Relaxed structures from a DFT study of WO2I adsorbed on Si-terminated tetragonal WSi2(112)

They can include metastable forms and reference structures, such as a clean host or a free molecule. Learned potentials proposed many of the starting structures, and made any amorphous part.

A slab (IO2Si60W25), relaxed in rev-vdW-DF2 with the first 48 atoms held:
88
Lattice="12.8777 0 0 -3.2607 9.6582 0 0 0 25" pbc="T T F"
Si 3.079 3.092 6
Si 9.518 3.092 6
Si -0.154 6.311 6
Si 6.285 6.311 6
Si 3.051 9.531 6
Si 9.49 9.531 6
Si 5.51 2.3 6.67
Si 11.949 2.3 6.67
Si 2.276 5.519 6.67
Si 8.715 5.519 6.67
Si -0.957 8.739 6.67
Si 5.482 8.739 6.67
W 1.479 1.485 7.322
W 7.918 1.485 7.322
W 4.685 4.705 7.322
W 11.124 4.705 7.322
W 1.451 7.924 7.322
W 7.89 7.924 7.322
Si 3.887 0.671 7.973
Si 10.326 0.671 7.973
Si 0.654 3.89 7.973
Si 7.093 3.89 7.973
Si 3.86 7.109 7.973
Si 10.299 7.109 7.973
Si 3.085 3.098 8.643
Si 9.524 3.098 8.643
Si -0.148 6.317 8.643
Si 6.29 6.317 8.643
Si 3.057 9.537 8.643
Si 9.496 9.537 8.643
W 5.493 2.283 9.294
W 11.932 2.283 9.294
W 2.26 5.503 9.294
W 8.699 5.503 9.294
W -0.973 8.722 9.294
W 5.465 8.722 9.294
Si 1.462 1.468 9.946
Si 7.901 1.468 9.946
Si 4.668 4.688 9.946
Si 11.107 4.688 9.946
Si 1.435 7.907 9.946
Si 7.874 7.907 9.946
Si 3.893 0.676 10.616
Si 10.332 0.676 10.616
Si 0.66 3.896 10.616
Si 7.099 3.896 10.616
Si 3.866 7.115 10.616
Si 10.304 7.115 10.616
W 3.084 3.085 11.268
W 9.517 3.088 11.255
W -0.165 6.298 11.301
W 6.293 6.314 11.305
W 3.042 9.526 11.277
W 9.486 9.548 11.3
Si 5.506 2.291 11.874
Si 11.924 2.315 11.867
Si 2.272 5.511 11.877
Si 8.729 5.494 11.866
Si -0.969 8.737 11.877
Si 5.48 8.731 11.877
Si 11.084 4.665 12.641
Si 1.475 1.471 12.743
Si 7.877 1.461 12.738
Si 1.442 7.909 12.72
Si 7.87 7.92 12.748
Si 4.652 4.678 12.766
W 3.91 0.707 13.192
W 10.352 0.696 13.177
W 0.672 3.92 13.161
W 7.123 3.903 13.171
W 3.882 7.14 13.191
W 10.332 7.119 13.163
Si 9.466 3.04 13.894
Si 3.046 3.092 13.892
Si 6.218 6.306 13.922
Si 3.006 9.527 13.899
Si 9.496 9.459 13.921
Si -0.175 6.275 13.989
Si -0.701 2.157 14.412
Si 5.508 2.435 14.377
Si 2.297 5.594 14.382
Si 8.565 5.738 14.409
Si -0.792 8.678 14.373
Si 5.412 8.951 14.369
W 11.103 4.694 15.242
O 11.813 3.01 15.834
O 9.406 5.379 15.835
I -0.477 6.065 17.26

A slab (IO2Si60W25), relaxed in rev-vdW-DF2 with the first 48 atoms held:
88
Lattice="12.8777 0 0 -3.2607 9.6582 0 0 0 25" pbc="T T F"
Si 3.079 3.092 6
Si 9.518 3.092 6
Si -0.154 6.311 6
Si 6.285 6.311 6
Si 3.051 9.531 6
Si 9.49 9.531 6
Si 5.51 2.3 6.67
Si 11.949 2.3 6.67
Si 2.276 5.519 6.67
Si 8.715 5.519 6.67
Si -0.957 8.739 6.67
Si 5.482 8.739 6.67
W 1.479 1.485 7.322
W 7.918 1.485 7.322
W 4.685 4.705 7.322
W 11.124 4.705 7.322
W 1.451 7.924 7.322
W 7.89 7.924 7.322
Si 3.887 0.671 7.973
Si 10.326 0.671 7.973
Si 0.654 3.89 7.973
Si 7.093 3.89 7.973
Si 3.86 7.109 7.973
Si 10.299 7.109 7.973
Si 3.085 3.098 8.643
Si 9.524 3.098 8.643
Si -0.148 6.317 8.643
Si 6.29 6.317 8.643
Si 3.057 9.537 8.643
Si 9.496 9.537 8.643
W 5.493 2.283 9.294
W 11.932 2.283 9.294
W 2.26 5.503 9.294
W 8.699 5.503 9.294
W -0.973 8.722 9.294
W 5.465 8.722 9.294
Si 1.462 1.468 9.946
Si 7.901 1.468 9.946
Si 4.668 4.688 9.946
Si 11.107 4.688 9.946
Si 1.435 7.907 9.946
Si 7.874 7.907 9.946
Si 3.893 0.676 10.616
Si 10.332 0.676 10.616
Si 0.66 3.896 10.616
Si 7.099 3.896 10.616
Si 3.866 7.115 10.616
Si 10.304 7.115 10.616
W 3.067 3.079 11.301
W 9.526 3.094 11.305
W -0.159 6.329 11.3
W 6.276 6.307 11.277
W 3.056 9.524 11.269
W 9.489 9.527 11.256
Si 5.506 2.291 11.877
Si 11.962 2.275 11.866
Si 2.264 5.517 11.877
Si 8.713 5.512 11.877
Si 5.479 8.729 11.874
Si -0.982 8.754 11.866
Si 1.439 1.446 12.641
Si 4.674 4.69 12.72
Si 11.102 4.7 12.75
Si 1.448 7.91 12.74
Si 7.849 7.901 12.739
Si 7.884 1.46 12.766
W 3.904 0.701 13.161
W 10.356 0.684 13.171
W 0.687 3.901 13.163
W 7.116 3.92 13.191
W 3.882 7.145 13.192
W 10.325 7.135 13.177
Si 9.45 3.087 13.922
Si -0.148 6.241 13.921
Si 6.236 6.309 13.899
Si 3.013 9.533 13.893
Si 9.438 9.479 13.894
Si 3.055 3.058 13.991
Si 5.515 2.392 14.381
Si 11.797 2.52 14.409
Si 2.427 5.47 14.373
Si 8.637 5.741 14.368
Si -0.73 8.598 14.412
Si 5.463 8.893 14.376
W 1.457 1.475 15.242
O -0.24 2.159 15.835
O -1.094 9.45 15.835
I 2.758 2.843 17.261

A slab (IO2Si60W25), relaxed in rev-vdW-DF2 with the first 48 atoms held:
88
Lattice="12.8777 0 0 -3.2607 9.6582 0 0 0 25" pbc="T T F"
Si 3.079 3.092 6
Si 9.518 3.092 6
Si -0.154 6.311 6
Si 6.285 6.311 6
Si 3.051 9.531 6
Si 9.49 9.531 6
Si 5.51 2.3 6.67
Si 11.949 2.3 6.67
Si 2.276 5.519 6.67
Si 8.715 5.519 6.67
Si -0.957 8.739 6.67
Si 5.482 8.739 6.67
W 1.479 1.485 7.322
W 7.918 1.485 7.322
W 4.685 4.705 7.322
W 11.124 4.705 7.322
W 1.451 7.924 7.322
W 7.89 7.924 7.322
Si 3.887 0.671 7.973
Si 10.326 0.671 7.973
Si 0.654 3.89 7.973
Si 7.093 3.89 7.973
Si 3.86 7.109 7.973
Si 10.299 7.109 7.973
Si 3.085 3.098 8.643
Si 9.524 3.098 8.643
Si -0.148 6.317 8.643
Si 6.29 6.317 8.643
Si 3.057 9.537 8.643
Si 9.496 9.537 8.643
W 5.493 2.283 9.294
W 11.932 2.283 9.294
W 2.26 5.503 9.294
W 8.699 5.503 9.294
W -0.973 8.722 9.294
W 5.465 8.722 9.294
Si 1.462 1.468 9.946
Si 7.901 1.468 9.946
Si 4.668 4.688 9.946
Si 11.107 4.688 9.946
Si 1.435 7.907 9.946
Si 7.874 7.907 9.946
Si 3.893 0.676 10.616
Si 10.332 0.676 10.616
Si 0.66 3.896 10.616
Si 7.099 3.896 10.616
Si 3.866 7.115 10.616
Si 10.304 7.115 10.616
W 3.083 3.092 11.273
W 9.51 3.086 11.267
W -0.169 6.305 11.325
W 6.289 6.31 11.297
W 3.048 9.528 11.281
W 9.484 9.537 11.272
Si 5.509 2.294 11.879
Si 11.942 2.289 11.872
Si 2.27 5.526 11.888
Si 8.716 5.503 11.871
Si -0.939 8.728 11.903
Si 5.481 8.73 11.879
Si 1.465 1.498 12.655
Si 7.884 1.477 12.745
Si 4.659 4.682 12.739
Si 11.089 4.682 12.713
Si 1.397 7.899 12.834
Si 7.856 7.915 12.751
W 3.907 0.709 13.198
W 10.362 0.709 13.186
W 0.701 3.893 13.156
W 7.127 3.921 13.194
W 3.891 7.14 13.183
W 10.321 7.154 13.155
Si 3.044 3.076 13.898
Si 9.459 3.129 13.887
Si 6.218 6.32 13.907
Si 2.986 9.522 13.896
Si 9.419 9.551 13.872
Si -0.104 6.185 14.022
Si 5.482 2.447 14.365
Si 11.804 2.588 14.367
Si 2.365 5.533 14.398
Si 5.36 8.992 14.376
Si 8.547 5.836 14.466
Si -1.191 9.191 14.52
W -1.994 6.785 15.608
O 9.155 5.934 16.026
O -1.388 8.471 16.109
I -0.825 4.915 17.22

A slab (IO2Si60W25), relaxed in rev-vdW-DF2 with the first 48 atoms held:
88
Lattice="12.8777 0 0 -3.2607 9.6582 0 0 0 25" pbc="T T F"
Si 3.079 3.092 6
Si 9.518 3.092 6
Si -0.154 6.311 6
Si 6.285 6.311 6
Si 3.051 9.531 6
Si 9.49 9.531 6
Si 5.51 2.3 6.67
Si 11.949 2.3 6.67
Si 2.276 5.519 6.67
Si 8.715 5.519 6.67
Si -0.957 8.739 6.67
Si 5.482 8.739 6.67
W 1.479 1.485 7.322
W 7.918 1.485 7.322
W 4.685 4.705 7.322
W 11.124 4.705 7.322
W 1.451 7.924 7.322
W 7.89 7.924 7.322
Si 3.887 0.671 7.973
Si 10.326 0.671 7.973
Si 0.654 3.89 7.973
Si 7.093 3.89 7.973
Si 3.86 7.109 7.973
Si 10.299 7.109 7.973
Si 3.085 3.098 8.643
Si 9.524 3.098 8.643
Si -0.148 6.317 8.643
Si 6.29 6.317 8.643
Si 3.057 9.537 8.643
Si 9.496 9.537 8.643
W 5.493 2.283 9.294
W 11.932 2.283 9.294
W 2.26 5.503 9.294
W 8.699 5.503 9.294
W -0.973 8.722 9.294
W 5.465 8.722 9.294
Si 1.462 1.468 9.946
Si 7.901 1.468 9.946
Si 4.668 4.688 9.946
Si 11.107 4.688 9.946
Si 1.435 7.907 9.946
Si 7.874 7.907 9.946
Si 3.893 0.676 10.616
Si 10.332 0.676 10.616
Si 0.66 3.896 10.616
Si 7.099 3.896 10.616
Si 3.866 7.115 10.616
Si 10.304 7.115 10.616
W 3.089 3.085 11.269
W 9.507 3.09 11.263
W -0.174 6.307 11.32
W 6.291 6.315 11.298
W 3.049 9.529 11.284
W 9.483 9.537 11.281
Si 5.499 2.289 11.88
Si 11.946 2.285 11.869
Si 2.272 5.532 11.877
Si 8.711 5.508 11.874
Si -0.943 8.724 11.911
Si 5.49 8.733 11.877
Si 1.466 1.5 12.664
Si 7.87 1.476 12.722
Si 4.654 4.679 12.725
Si 11.092 4.696 12.691
Si 1.384 7.887 12.84
Si 7.85 7.927 12.767
W 0.707 3.898 13.127
W 3.9 0.7 13.21
W 10.356 0.722 13.203
W 7.119 3.919 13.187
W 3.894 7.143 13.182
W 10.309 7.153 13.178
Si 3.027 3.068 13.898
Si 9.418 3.104 13.859
Si 6.192 6.322 13.906
Si 2.965 9.514 13.904
Si 9.412 9.578 13.884
Si -0.06 6.158 14.052
Si 5.464 2.457 14.363
Si 11.723 2.818 14.422
Si 2.376 5.53 14.368
Si 5.326 9.049 14.36
Si 8.482 5.832 14.461
Si -1.211 9.131 14.539
W -2.025 6.67 15.547
O 9.106 5.858 16.011
O -1.419 8.333 16.109
I -1.277 4.069 16.89

A slab (IO2Si60W25), relaxed in rev-vdW-DF2 with the first 48 atoms held:
88
Lattice="12.8777 0 0 -3.2607 9.6582 0 0 0 25" pbc="T T F"
Si 3.079 3.092 6
Si 9.518 3.092 6
Si -0.154 6.311 6
Si 6.285 6.311 6
Si 3.051 9.531 6
Si 9.49 9.531 6
Si 5.51 2.3 6.67
Si 11.949 2.3 6.67
Si 2.276 5.519 6.67
Si 8.715 5.519 6.67
Si -0.957 8.739 6.67
Si 5.482 8.739 6.67
W 1.479 1.485 7.322
W 7.918 1.485 7.322
W 4.685 4.705 7.322
W 11.124 4.705 7.322
W 1.451 7.924 7.322
W 7.89 7.924 7.322
Si 3.887 0.671 7.973
Si 10.326 0.671 7.973
Si 0.654 3.89 7.973
Si 7.093 3.89 7.973
Si 3.86 7.109 7.973
Si 10.299 7.109 7.973
Si 3.085 3.098 8.643
Si 9.524 3.098 8.643
Si -0.148 6.317 8.643
Si 6.29 6.317 8.643
Si 3.057 9.537 8.643
Si 9.496 9.537 8.643
W 5.493 2.283 9.294
W 11.932 2.283 9.294
W 2.26 5.503 9.294
W 8.699 5.503 9.294
W -0.973 8.722 9.294
W 5.465 8.722 9.294
Si 1.462 1.468 9.946
Si 7.901 1.468 9.946
Si 4.668 4.688 9.946
Si 11.107 4.688 9.946
Si 1.435 7.907 9.946
Si 7.874 7.907 9.946
Si 3.893 0.676 10.616
Si 10.332 0.676 10.616
Si 0.66 3.896 10.616
Si 7.099 3.896 10.616
Si 3.866 7.115 10.616
Si 10.304 7.115 10.616
W 3.078 3.095 11.273
W 9.515 3.09 11.273
W -0.154 6.305 11.273
W 6.28 6.308 11.275
W 3.048 9.527 11.258
W 9.492 9.525 11.268
Si 5.504 2.3 11.873
Si 11.946 2.298 11.882
Si 2.273 5.524 11.91
Si 8.711 5.519 11.875
Si -0.964 8.737 11.876
Si 5.476 8.737 11.886
Si 1.436 7.877 12.746
Si 1.459 1.442 12.764
Si 7.917 1.448 12.754
Si 4.668 4.667 12.759
Si 11.112 4.668 12.758
Si 7.885 7.905 12.756
W 3.922 0.702 13.176
W 10.358 0.694 13.19
W 0.687 3.92 13.187
W 7.124 3.918 13.177
W 10.327 7.14 13.18
W 3.89 7.162 13.19
Si 3.058 9.484 13.846
Si 3.084 3.011 13.877
Si 9.521 3.025 13.897
Si -0.142 6.242 13.899
Si 6.305 6.263 13.872
Si 9.496 9.474 13.895
Si -0.722 2.206 14.368
Si 5.779 2.164 14.373
Si 8.943 5.409 14.366
Si -0.679 8.596 14.369
Si 2.627 5.306 14.466
Si 5.72 8.614 14.482
O 5.112 8.279 16.043
W 3.721 6.956 16.063
O 2.258 7.634 16.618
I 4.549 4.909 17.505
